Relaxed structures from a DFT study of the reaction SiH2Cl* → SiH2* + Cl* (decomposition of an adsorbed fragment; the group's Cl moves to a surface Si atom that is three or more bonds from its site, and its Si atom bonds to a surface Si atom that is bonded to its site) at two neighbouring rebonded atoms at a step's foot (Si-SiH2Cl and Si-Cl) on otherwise clean Si(001)-2×1 with rebonded SB steps

They can include metastable forms and reference structures, such as a clean host or a free molecule. Learned potentials proposed many of the starting structures, and made any amorphous part.

A slab (Cl2H66Si205), relaxed in r2SCAN+rVV10 with the first 128 atoms held:
273
Lattice="15.3748 0 0 0 30.7495 0 0 0 25" pbc="T T F"
H 1.922 0.789 6
H 5.766 0.789 6
H 9.609 0.789 6
H 13.453 0.789 6
H 1.922 3.055 6
H 5.766 3.055 6
H 9.609 3.055 6
H 13.453 3.055 6
H 1.922 4.633 6
H 5.766 4.633 6
H 9.609 4.633 6
H 13.453 4.633 6
H 1.922 6.899 6
H 5.766 6.899 6
H 9.609 6.899 6
H 13.453 6.899 6
H 1.922 8.476 6
H 5.766 8.476 6
H 9.609 8.476 6
H 13.453 8.476 6
H 1.922 10.742 6
H 5.766 10.742 6
H 9.609 10.742 6
H 13.453 10.742 6
H 1.922 12.32 6
H 5.766 12.32 6
H 9.609 12.32 6
H 13.453 12.32 6
H 1.922 14.586 6
H 5.766 14.586 6
H 9.609 14.586 6
H 13.453 14.586 6
H 1.922 16.164 6
H 5.766 16.164 6
H 9.609 16.164 6
H 13.453 16.164 6
H 1.922 18.43 6
H 5.766 18.43 6
H 9.609 18.43 6
H 13.453 18.43 6
H 1.922 20.007 6
H 5.766 20.007 6
H 9.609 20.007 6
H 13.453 20.007 6
H 1.922 22.273 6
H 5.766 22.273 6
H 9.609 22.273 6
H 13.453 22.273 6
H 1.922 23.851 6
H 5.766 23.851 6
H 9.609 23.851 6
H 13.453 23.851 6
H 1.922 26.117 6
H 5.766 26.117 6
H 9.609 26.117 6
H 13.453 26.117 6
H 1.922 27.695 6
H 5.766 27.695 6
H 9.609 27.695 6
H 13.453 27.695 6
H 1.922 29.961 6
H 5.766 29.961 6
H 9.609 29.961 6
H 13.453 29.961 6
Si 1.922 1.922 6.968
Si 5.766 1.922 6.968
Si 9.609 1.922 6.968
Si 13.453 1.922 6.968
Si 1.922 5.766 6.968
Si 5.766 5.766 6.968
Si 9.609 5.766 6.968
Si 13.453 5.766 6.968
Si 1.922 9.609 6.968
Si 5.766 9.609 6.968
Si 9.609 9.609 6.968
Si 13.453 9.609 6.968
Si 1.922 13.453 6.968
Si 5.766 13.453 6.968
Si 9.609 13.453 6.968
Si 13.453 13.453 6.968
Si 1.922 17.297 6.968
Si 5.766 17.297 6.968
Si 9.609 17.297 6.968
Si 13.453 17.297 6.968
Si 1.922 21.14 6.968
Si 5.766 21.14 6.968
Si 9.609 21.14 6.968
Si 13.453 21.14 6.968
Si 1.922 24.984 6.968
Si 5.766 24.984 6.968
Si 9.609 24.984 6.968
Si 13.453 24.984 6.968
Si 1.922 28.828 6.968
Si 5.766 28.828 6.968
Si 9.609 28.828 6.968
Si 13.453 28.828 6.968
Si 0 1.922 8.327
Si 3.844 1.922 8.327
Si 7.687 1.922 8.327
Si 11.531 1.922 8.327
Si 0 5.766 8.327
Si 3.844 5.766 8.327
Si 7.687 5.766 8.327
Si 11.531 5.766 8.327
Si 0 9.609 8.327
Si 3.844 9.609 8.327
Si 7.687 9.609 8.327
Si 11.531 9.609 8.327
Si 0 13.453 8.327
Si 3.844 13.453 8.327
Si 7.687 13.453 8.327
Si 11.531 13.453 8.327
Si 0 17.297 8.327
Si 3.844 17.297 8.327
Si 7.687 17.297 8.327
Si 11.531 17.297 8.327
Si 0 21.14 8.327
Si 3.844 21.14 8.327
Si 7.687 21.14 8.327
Si 11.531 21.14 8.327
Si 0 24.984 8.327
Si 3.844 24.984 8.327
Si 7.687 24.984 8.327
Si 11.531 24.984 8.327
Si 0 28.828 8.327
Si 3.844 28.828 8.327
Si 7.687 28.828 8.327
Si 11.531 28.828 8.327
Si 3.843 3.834 9.616
Si 11.531 3.834 9.617
Si -0.001 3.854 9.615
Si 7.689 3.853 9.616
Si 3.839 11.529 9.624
Si 7.684 11.526 9.613
Si 11.564 11.523 9.603
Si 15.354 11.516 9.621
Si 3.83 26.908 9.617
Si 7.639 26.922 9.617
Si 11.516 26.907 9.618
Si 15.327 26.923 9.618
Si 3.868 15.376 9.67
Si 7.67 15.377 9.673
Si 11.552 15.372 9.679
Si 15.355 15.372 9.68
Si 3.879 19.216 9.714
Si 7.655 19.218 9.717
Si 11.558 19.219 9.71
Si 15.345 19.22 9.715
Si 3.88 23.063 9.671
Si 7.683 23.06 9.676
Si 11.571 23.064 9.669
Si 15.369 23.061 9.674
Si 3.837 7.705 9.796
Si 7.686 7.707 9.776
Si 11.531 7.704 9.796
Si 15.373 7.71 9.783
Si 0.003 30.737 9.793
Si 3.846 30.724 9.784
Si 7.69 30.737 9.793
Si 11.533 30.724 9.784
Si 1.921 3.844 10.939
Si 5.767 3.843 10.938
Si 9.61 3.841 10.941
Si 13.453 3.845 10.942
Si 1.907 11.496 10.919
Si 9.635 11.467 10.857
Si 5.761 11.58 10.94
Si 1.888 26.946 10.886
Si 9.573 26.94 10.886
Si 13.451 11.55 10.956
Si 9.606 15.347 10.973
Si 1.931 15.355 10.967
Si 1.927 19.219 11.011
Si 9.61 19.214 11.013
Si 1.94 23.08 10.965
Si 9.635 23.076 10.963
Si 5.727 26.866 10.969
Si 13.414 26.867 10.97
Si 5.769 15.423 11.075
Si 13.453 15.386 11.092
Si 5.785 23.026 11.079
Si 13.473 23.03 11.079
Si 1.914 7.736 11.236
Si 5.771 7.74 11.219
Si 9.593 7.72 11.223
Si 13.459 7.755 11.23
Si 5.765 19.213 11.196
Si 13.447 19.224 11.179
Si 1.932 30.703 11.228
Si 5.763 30.687 11.227
Si 9.618 30.702 11.229
Si 13.45 30.689 11.228
Si 1.91 13.399 12.231
Si 9.62 13.356 12.181
Si 9.606 25.044 12.206
Si 1.915 25.05 12.203
Si 5.789 13.457 12.336
Si 1.938 17.267 12.312
Si 9.601 17.263 12.325
Si 1.941 21.17 12.315
Si 9.63 21.165 12.312
Si 13.456 13.417 12.37
Si 5.793 24.984 12.356
Si 13.48 24.987 12.361
Si 2.027 2.011 12.457
Si 5.665 2.004 12.455
Si 9.718 2.009 12.462
Si 13.349 2.004 12.458
Si 1.808 5.677 12.459
Si 5.872 5.682 12.457
Si 9.497 5.673 12.461
Si 13.558 5.689 12.455
Si 5.794 9.823 12.509
Si 9.581 9.797 12.484
Si 13.524 9.827 12.523
Si 13.453 17.255 12.54
Si 1.844 28.645 12.537
Si 9.527 28.642 12.535
Si 1.815 9.782 12.58
Si 5.768 17.251 12.583
Si 5.756 21.183 12.561
Si 13.442 21.187 12.56
Si 5.87 28.624 12.551
Si 13.557 28.627 12.55
Si -0.001 2.905 13.194
Si 7.689 2.903 13.196
Si 3.841 4.791 13.188
Si 11.532 4.793 13.192
Si 3.849 27.733 13.347
Si 11.535 27.734 13.339
Si 3.804 10.707 13.411
Si 0.023 12.917 13.626
Si 11.493 12.969 13.601
Si 7.755 13.108 13.579
Si 3.815 13.154 13.577
Si 3.804 25.28 13.571
Si 11.491 25.289 13.575
Si 0.04 25.507 13.613
Si 7.727 25.491 13.614
Si 11.524 10.467 13.665
Si 7.703 10.618 13.724
Si 0.097 17.127 13.798
Si 3.735 17.102 13.834
Si 7.796 17.084 13.849
Si 11.438 17.162 13.808
Si 0.099 21.315 13.799
Si 3.737 21.342 13.838
Si 7.792 21.276 13.788
Si 11.428 21.409 13.84
Si 3.847 2.564 13.899
Si 11.535 2.564 13.906
Si 7.683 5.132 13.915
Si 15.368 5.133 13.909
Si 15.355 10.43 13.97
Si 0.03 27.996 13.983
Si 7.717 27.986 13.982
Si 0.944 14.934 14.402
Si 10.559 14.985 14.445
Si 0.968 23.496 14.408
Si 8.644 23.475 14.411
Si 0.922 19.221 14.554
Si 10.693 19.277 14.594
Si 8.465 19.2 14.736
Si 3.144 19.221 14.793
Si 3.176 15.02 14.998
Si 8.339 15.003 14.989
Si 3.191 23.42 15.025
Si 10.871 23.452 15.06
Cl 11.485 9.698 15.597
Si 7.583 9.89 15.946
H 8.253 8.587 16.174
H 6.157 9.786 16.349
Cl 8.46 11.308 17.16

A slab (Cl2H66Si205), relaxed in r2SCAN+rVV10 with the first 128 atoms held:
273
Lattice="15.3748 0 0 0 30.7495 0 0 0 25" pbc="T T F"
H 1.922 0.789 6
H 5.766 0.789 6
H 9.609 0.789 6
H 13.453 0.789 6
H 1.922 3.055 6
H 5.766 3.055 6
H 9.609 3.055 6
H 13.453 3.055 6
H 1.922 4.633 6
H 5.766 4.633 6
H 9.609 4.633 6
H 13.453 4.633 6
H 1.922 6.899 6
H 5.766 6.899 6
H 9.609 6.899 6
H 13.453 6.899 6
H 1.922 8.476 6
H 5.766 8.476 6
H 9.609 8.476 6
H 13.453 8.476 6
H 1.922 10.742 6
H 5.766 10.742 6
H 9.609 10.742 6
H 13.453 10.742 6
H 1.922 12.32 6
H 5.766 12.32 6
H 9.609 12.32 6
H 13.453 12.32 6
H 1.922 14.586 6
H 5.766 14.586 6
H 9.609 14.586 6
H 13.453 14.586 6
H 1.922 16.164 6
H 5.766 16.164 6
H 9.609 16.164 6
H 13.453 16.164 6
H 1.922 18.43 6
H 5.766 18.43 6
H 9.609 18.43 6
H 13.453 18.43 6
H 1.922 20.007 6
H 5.766 20.007 6
H 9.609 20.007 6
H 13.453 20.007 6
H 1.922 22.273 6
H 5.766 22.273 6
H 9.609 22.273 6
H 13.453 22.273 6
H 1.922 23.851 6
H 5.766 23.851 6
H 9.609 23.851 6
H 13.453 23.851 6
H 1.922 26.117 6
H 5.766 26.117 6
H 9.609 26.117 6
H 13.453 26.117 6
H 1.922 27.695 6
H 5.766 27.695 6
H 9.609 27.695 6
H 13.453 27.695 6
H 1.922 29.961 6
H 5.766 29.961 6
H 9.609 29.961 6
H 13.453 29.961 6
Si 1.922 1.922 6.968
Si 5.766 1.922 6.968
Si 9.609 1.922 6.968
Si 13.453 1.922 6.968
Si 1.922 5.766 6.968
Si 5.766 5.766 6.968
Si 9.609 5.766 6.968
Si 13.453 5.766 6.968
Si 1.922 9.609 6.968
Si 5.766 9.609 6.968
Si 9.609 9.609 6.968
Si 13.453 9.609 6.968
Si 1.922 13.453 6.968
Si 5.766 13.453 6.968
Si 9.609 13.453 6.968
Si 13.453 13.453 6.968
Si 1.922 17.297 6.968
Si 5.766 17.297 6.968
Si 9.609 17.297 6.968
Si 13.453 17.297 6.968
Si 1.922 21.14 6.968
Si 5.766 21.14 6.968
Si 9.609 21.14 6.968
Si 13.453 21.14 6.968
Si 1.922 24.984 6.968
Si 5.766 24.984 6.968
Si 9.609 24.984 6.968
Si 13.453 24.984 6.968
Si 1.922 28.828 6.968
Si 5.766 28.828 6.968
Si 9.609 28.828 6.968
Si 13.453 28.828 6.968
Si 0 1.922 8.327
Si 3.844 1.922 8.327
Si 7.687 1.922 8.327
Si 11.531 1.922 8.327
Si 0 5.766 8.327
Si 3.844 5.766 8.327
Si 7.687 5.766 8.327
Si 11.531 5.766 8.327
Si 0 9.609 8.327
Si 3.844 9.609 8.327
Si 7.687 9.609 8.327
Si 11.531 9.609 8.327
Si 0 13.453 8.327
Si 3.844 13.453 8.327
Si 7.687 13.453 8.327
Si 11.531 13.453 8.327
Si 0 17.297 8.327
Si 3.844 17.297 8.327
Si 7.687 17.297 8.327
Si 11.531 17.297 8.327
Si 0 21.14 8.327
Si 3.844 21.14 8.327
Si 7.687 21.14 8.327
Si 11.531 21.14 8.327
Si 0 24.984 8.327
Si 3.844 24.984 8.327
Si 7.687 24.984 8.327
Si 11.531 24.984 8.327
Si 0 28.828 8.327
Si 3.844 28.828 8.327
Si 7.687 28.828 8.327
Si 11.531 28.828 8.327
Si 3.844 3.833 9.616
Si 11.531 3.833 9.616
Si 0.001 3.853 9.615
Si 7.689 3.853 9.616
Si 3.864 11.522 9.619
Si 7.678 11.526 9.615
Si 11.558 11.523 9.606
Si 15.365 11.523 9.618
Si 3.829 26.907 9.618
Si 7.638 26.922 9.618
Si 11.517 26.907 9.619
Si 15.326 26.922 9.619
Si 3.861 15.377 9.675
Si 7.665 15.376 9.673
Si 11.548 15.376 9.677
Si 15.352 15.375 9.677
Si 3.874 19.216 9.713
Si 7.657 19.219 9.716
Si 11.558 19.218 9.712
Si 15.344 19.22 9.716
Si 3.884 23.063 9.667
Si 7.682 23.06 9.674
Si 11.571 23.063 9.669
Si 15.368 23.06 9.674
Si 0.003 7.711 9.784
Si 3.844 7.705 9.799
Si 7.684 7.71 9.782
Si 11.528 7.704 9.797
Si 0.003 30.735 9.793
Si 3.845 30.723 9.784
Si 7.69 30.736 9.792
Si 11.533 30.723 9.784
Si 1.922 3.839 10.939
Si 5.767 3.842 10.939
Si 9.61 3.839 10.94
Si 13.454 3.841 10.94
Si 1.927 11.476 10.886
Si 9.627 11.467 10.861
Si 1.887 26.933 10.887
Si 9.574 26.937 10.886
Si 5.771 11.562 10.955
Si 13.458 11.563 10.951
Si 1.92 15.354 10.972
Si 9.603 15.351 10.972
Si 1.923 19.21 11.014
Si 9.61 19.214 11.016
Si 1.945 23.071 10.957
Si 9.633 23.073 10.96
Si 5.725 26.865 10.971
Si 13.414 26.864 10.973
Si 5.763 15.414 11.081
Si 13.449 15.41 11.087
Si 5.785 23.025 11.077
Si 13.473 23.025 11.081
Si 1.917 7.731 11.237
Si 9.596 7.722 11.231
Si 13.461 7.741 11.227
Si 5.773 7.751 11.236
Si 5.763 19.219 11.187
Si 13.447 19.225 11.183
Si 1.931 30.695 11.228
Si 5.763 30.684 11.227
Si 9.618 30.697 11.228
Si 13.45 30.684 11.227
Si 1.925 13.372 12.192
Si 9.614 13.36 12.178
Si 1.914 25.038 12.205
Si 9.6 25.041 12.206
Si 5.778 13.446 12.344
Si 1.924 17.257 12.324
Si 9.604 17.258 12.325
Si 1.941 21.168 12.304
Si 9.627 21.169 12.31
Si 13.441 13.44 12.354
Si 5.789 24.981 12.356
Si 13.477 24.981 12.36
Si 2.03 2.004 12.457
Si 5.665 1.999 12.454
Si 9.717 2.004 12.459
Si 13.351 1.999 12.454
Si 1.814 5.671 12.46
Si 5.872 5.682 12.458
Si 9.5 5.669 12.463
Si 13.559 5.679 12.459
Si 1.923 9.797 12.539
Si 5.777 9.835 12.534
Si 9.587 9.8 12.497
Si 13.471 9.822 12.516
Si 1.84 28.635 12.541
Si 9.525 28.638 12.538
Si 5.777 17.26 12.569
Si 13.457 17.266 12.562
Si 5.754 21.182 12.559
Si 13.442 21.183 12.567
Si 5.868 28.622 12.554
Si 13.556 28.623 12.556
Si 0.001 2.897 13.193
Si 7.689 2.897 13.196
Si 3.845 4.781 13.19
Si 11.532 4.779 13.192
Si 3.848 27.728 13.348
Si 11.533 27.731 13.342
Si 11.482 13.008 13.59
Si 0.046 13.06 13.571
Si 3.805 13.055 13.57
Si 7.751 13.088 13.576
Si 3.801 25.275 13.573
Si 11.487 25.283 13.574
Si 0.04 25.475 13.616
Si 7.723 25.483 13.614
Si 11.513 10.515 13.686
Si 0.011 10.587 13.699
Si 3.841 10.579 13.699
Si 7.704 10.597 13.734
Si 7.797 17.118 13.843
Si 0.105 17.17 13.829
Si 3.75 17.16 13.82
Si 11.435 17.187 13.819
Si 0.11 21.272 13.791
Si 7.79 21.273 13.789
Si 3.734 21.376 13.826
Si 11.421 21.391 13.835
Si 3.848 2.553 13.901
Si 11.536 2.55 13.904
Si 7.684 5.125 13.911
Si 15.373 5.125 13.908
Si 0.028 27.978 13.988
Si 7.715 27.983 13.989
Si 0.958 23.459 14.422
Si 8.631 23.465 14.421
Si 10.597 15.024 14.497
Si 0.774 15.031 14.722
Si 3.067 15.026 14.716
Si 3.053 19.261 14.714
Si 10.713 19.28 14.689
Si 0.787 19.231 14.829
Si 8.458 19.215 14.793
Si 8.362 15.017 14.912
Si 3.185 23.427 15.047
Si 10.86 23.44 15.046
Cl 11.518 9.778 15.63
Si 7.638 9.91 15.973
H 8.351 8.633 16.212
H 6.226 9.774 16.41
Cl 8.499 11.375 17.146

A slab (Cl2H66Si205, net moment 2 μB), relaxed in r2SCAN+rVV10 with the first 128 atoms held:
273
Lattice="15.3748 0 0 0 30.7495 0 0 0 25" pbc="T T F"
H 1.922 0.789 6
H 5.766 0.789 6
H 9.609 0.789 6
H 13.453 0.789 6
H 1.922 3.055 6
H 5.766 3.055 6
H 9.609 3.055 6
H 13.453 3.055 6
H 1.922 4.633 6
H 5.766 4.633 6
H 9.609 4.633 6
H 13.453 4.633 6
H 1.922 6.899 6
H 5.766 6.899 6
H 9.609 6.899 6
H 13.453 6.899 6
H 1.922 8.476 6
H 5.766 8.476 6
H 9.609 8.476 6
H 13.453 8.476 6
H 1.922 10.742 6
H 5.766 10.742 6
H 9.609 10.742 6
H 13.453 10.742 6
H 1.922 12.32 6
H 5.766 12.32 6
H 9.609 12.32 6
H 13.453 12.32 6
H 1.922 14.586 6
H 5.766 14.586 6
H 9.609 14.586 6
H 13.453 14.586 6
H 1.922 16.164 6
H 5.766 16.164 6
H 9.609 16.164 6
H 13.453 16.164 6
H 1.922 18.43 6
H 5.766 18.43 6
H 9.609 18.43 6
H 13.453 18.43 6
H 1.922 20.007 6
H 5.766 20.007 6
H 9.609 20.007 6
H 13.453 20.007 6
H 1.922 22.273 6
H 5.766 22.273 6
H 9.609 22.273 6
H 13.453 22.273 6
H 1.922 23.851 6
H 5.766 23.851 6
H 9.609 23.851 6
H 13.453 23.851 6
H 1.922 26.117 6
H 5.766 26.117 6
H 9.609 26.117 6
H 13.453 26.117 6
H 1.922 27.695 6
H 5.766 27.695 6
H 9.609 27.695 6
H 13.453 27.695 6
H 1.922 29.961 6
H 5.766 29.961 6
H 9.609 29.961 6
H 13.453 29.961 6
Si 1.922 1.922 6.968
Si 5.766 1.922 6.968
Si 9.609 1.922 6.968
Si 13.453 1.922 6.968
Si 1.922 5.766 6.968
Si 5.766 5.766 6.968
Si 9.609 5.766 6.968
Si 13.453 5.766 6.968
Si 1.922 9.609 6.968
Si 5.766 9.609 6.968
Si 9.609 9.609 6.968
Si 13.453 9.609 6.968
Si 1.922 13.453 6.968
Si 5.766 13.453 6.968
Si 9.609 13.453 6.968
Si 13.453 13.453 6.968
Si 1.922 17.297 6.968
Si 5.766 17.297 6.968
Si 9.609 17.297 6.968
Si 13.453 17.297 6.968
Si 1.922 21.14 6.968
Si 5.766 21.14 6.968
Si 9.609 21.14 6.968
Si 13.453 21.14 6.968
Si 1.922 24.984 6.968
Si 5.766 24.984 6.968
Si 9.609 24.984 6.968
Si 13.453 24.984 6.968
Si 1.922 28.828 6.968
Si 5.766 28.828 6.968
Si 9.609 28.828 6.968
Si 13.453 28.828 6.968
Si 0 1.922 8.327
Si 3.844 1.922 8.327
Si 7.687 1.922 8.327
Si 11.531 1.922 8.327
Si 0 5.766 8.327
Si 3.844 5.766 8.327
Si 7.687 5.766 8.327
Si 11.531 5.766 8.327
Si 0 9.609 8.327
Si 3.844 9.609 8.327
Si 7.687 9.609 8.327
Si 11.531 9.609 8.327
Si 0 13.453 8.327
Si 3.844 13.453 8.327
Si 7.687 13.453 8.327
Si 11.531 13.453 8.327
Si 0 17.297 8.327
Si 3.844 17.297 8.327
Si 7.687 17.297 8.327
Si 11.531 17.297 8.327
Si 0 21.14 8.327
Si 3.844 21.14 8.327
Si 7.687 21.14 8.327
Si 11.531 21.14 8.327
Si 0 24.984 8.327
Si 3.844 24.984 8.327
Si 7.687 24.984 8.327
Si 11.531 24.984 8.327
Si 0 28.828 8.327
Si 3.844 28.828 8.327
Si 7.687 28.828 8.327
Si 11.531 28.828 8.327
Si 0 3.847 9.614
Si 3.855 3.842 9.635
Si 7.686 3.841 9.618
Si 11.523 3.841 9.634
Si 3.825 11.532 9.588
Si 7.702 11.532 9.588
Si 11.532 11.515 9.635
Si 15.372 11.514 9.643
Si 3.861 26.914 9.616
Si 7.668 26.914 9.614
Si 11.55 26.914 9.614
Si 15.357 26.914 9.616
Si 3.86 15.379 9.671
Si 7.67 15.379 9.67
Si 11.551 15.375 9.678
Si 15.356 15.374 9.68
Si 3.87 19.218 9.715
Si 7.659 19.218 9.715
Si 11.56 19.217 9.716
Si 15.347 19.217 9.717
Si 3.863 23.06 9.673
Si 7.666 23.06 9.673
Si 11.552 23.059 9.673
Si 15.355 23.06 9.673
Si 0.007 7.721 9.802
Si 3.822 7.704 9.78
Si 7.7 7.707 9.769
Si 11.532 7.718 9.804
Si 0.001 30.728 9.782
Si 3.845 30.727 9.785
Si 7.688 30.726 9.786
Si 11.53 30.726 9.786
Si 5.764 11.657 10.82
Si 9.595 3.845 10.949
Si 1.92 3.882 10.936
Si 13.456 3.883 10.94
Si 1.942 11.436 10.931
Si 9.589 11.44 10.92
Si 9.609 26.945 10.868
Si 1.922 26.957 10.874
Si 5.782 3.858 10.957
Si 13.449 11.557 10.967
Si 1.926 15.343 10.976
Si 9.607 15.347 10.972
Si 1.922 19.206 11.023
Si 9.609 19.212 11.02
Si 1.922 23.081 10.967
Si 9.609 23.07 10.966
Si 5.766 26.87 10.961
Si 13.452 26.869 10.961
Si 5.765 15.445 11.065
Si 13.452 15.405 11.089
Si 5.765 23.023 11.082
Si 13.454 23.018 11.082
Si 5.766 7.761 11.155
Si 9.595 7.762 11.246
Si 13.461 7.752 11.247
Si 5.765 19.225 11.182
Si 13.453 19.209 11.188
Si 1.919 30.689 11.221
Si 5.766 30.672 11.225
Si 9.609 30.683 11.226
Si 13.457 30.669 11.22
Si 1.926 7.743 11.271
Si 1.933 13.355 12.198
Si 9.604 13.356 12.191
Si 1.921 25.064 12.185
Si 9.608 25.055 12.181
Si 5.767 9.897 12.265
Si 5.767 13.474 12.296
Si 1.924 17.247 12.329
Si 9.607 17.25 12.322
Si 1.922 21.175 12.31
Si 9.609 21.171 12.319
Si 5.765 24.987 12.349
Si 13.452 24.984 12.349
Si 1.942 2.007 12.42
Si 5.781 1.992 12.432
Si 9.593 1.995 12.435
Si 13.435 1.995 12.42
Si 5.781 5.725 12.419
Si 9.596 5.691 12.418
Si 13.444 13.44 12.364
Si 1.832 5.673 12.465
Si 13.544 5.684 12.465
Si 13.459 9.831 12.55
Si 1.923 28.633 12.52
Si 5.768 28.608 12.541
Si 9.61 28.621 12.518
Si 13.451 28.606 12.542
Si 1.99 9.787 12.64
Si 9.527 9.795 12.624
Si 5.766 17.275 12.566
Si 13.451 17.251 12.578
Si 5.766 21.177 12.565
Si 13.452 21.168 12.566
Si 15.373 3.002 13.214
Si 3.857 2.732 13.53
Si 11.523 2.724 13.531
Si 3.83 5.046 13.51
Si 11.551 5.037 13.511
Si 3.831 13.044 13.549
Si 7.708 13.053 13.546
Si 7.684 2.657 13.604
Si 7.686 5.059 13.627
Si 0.053 13.051 13.582
Si 11.467 13.056 13.588
Si 0.047 25.379 13.568
Si 3.794 25.379 13.569
Si 7.74 25.367 13.567
Si 11.477 25.366 13.566
Si 0.023 10.588 13.727
Si 4.031 10.576 13.748
Si 11.501 10.563 13.745
Si 7.703 27.844 13.688
Si 11.516 27.842 13.688
Si 0.014 27.853 13.687
Si 3.831 27.853 13.686
Si 7.499 10.581 13.751
Si 0.106 17.129 13.835
Si 3.748 17.14 13.829
Si 11.419 17.145 13.833
Si 7.788 17.155 13.825
Si 0.108 21.273 13.813
Si 3.735 21.276 13.812
Si 7.791 21.28 13.823
Si 11.426 21.279 13.824
Si -0.001 5.214 13.911
Si 3.099 15.005 14.739
Si 8.428 15.019 14.746
Si 0.781 23.408 14.707
Si 3.065 23.409 14.712
Si 8.462 23.407 14.745
Si 0.792 15.005 14.755
Si 10.727 15.022 14.758
Si 0.794 19.203 14.784
Si 3.06 19.207 14.793
Si 8.46 19.218 14.829
Si 10.746 19.216 14.821
Si 10.762 23.408 14.754
H 5.76 8.389 15.238
Si 5.766 9.88 15.278
Cl 7.708 5.804 15.569
Cl 11.528 9.893 15.713
H 5.767 10.32 16.703
